Relaxed crystal structures

SrTh3As4 (Pmmm), relaxed in r2SCAN+rVV10:
{"group": "Pmmm", "cell": {"a": 4.268, "b": 6.042, "c": 8.59}, "sites": [["Sr", "1a", 0, 0, 0], ["Th", "1c", 0, 0, 0.5], ["Th", "2t", 0.5, 0.5, 0.2503], ["As", "1e", 0, 0.5, 0], ["As", "1g", 0, 0.5, 0.5], ["As", "2s", 0.5, 0, 0.2595]]}

Fe3NiAs4 (Pm), relaxed in r2SCAN+rVV10:
{"group": "Pm", "cell": {"a": 5.446, "b": 3.365, "c": 6.038, "beta": 89.85}, "sites": [["Fe", "1a", 0, 0, 0], ["Fe", "1a", 0.4963, 0, 0.0991], ["Fe", "1b", 0.4905, 0.5, 0.5039], ["Ni", "1b", -0.0091, 0.5, 0.5903], ["As", "1a", 0.1975, 0, 0.3754], ["As", "1a", 0.7, 0, 0.7205], ["As", "1b", 0.2906, 0.5, 0.8715], ["As", "1b", 0.7873, 0.5, 0.2196]]}

Hf2SiAs3 (P-4m2), relaxed in r2SCAN+rVV10:
{"group": "P-4m2", "cell": {"a": 3.633, "c": 8.149}, "sites": [["Hf", "2g", 0, 0.5, 0.2648], ["Si", "1a", 0, 0, 0], ["As", "1b", 0.5, 0.5, 0], ["As", "2g", 0, 0.5, 0.6146]]}
